Relaxed crystal structures

Gd3Fe2Ni7 (R-3m), relaxed in r2SCAN:
{"group": "R-3m", "cell": {"a": 5.027, "c": 24.208}, "sites": [["Gd", "3a", 0, 0, 0], ["Gd", "6c", 0, 0, 0.1386], ["Fe", "6c", 0, 0, 0.3318], ["Ni", "3b", 0, 0, 0.5], ["Ni", "18h", 0.1649, 0.8351, 0.4136]]}

Gd2FeNi (P63/mmc), relaxed in r2SCAN:
{"group": "P6_3/mmc", "cell": {"a": 3.962, "c": 13.902}, "sites": [["Gd", "4f", "1/3", "2/3", 0.1118], ["Ni", "2b", 0, 0, 0.25], ["Fe", "2d", "1/3", "2/3", 0.75]]}

Rb2NiAuO4 (Amm2), relaxed in r2SCAN:
{"group": "Amm2", "cell": {"a": 5.74, "b": 4.78, "c": 12.055}, "sites": [["Rb", "2a", 0, 0, 0], ["Rb", "2b", 0.5, 0, 0.3911], ["Ni", "2a", 0, 0, 0.6951], ["Au", "2b", 0.5, 0, 0.6908], ["O", "4c", 0.2259, 0, 0.5889], ["O", "4c", 0.234, 0, 0.7974]]}
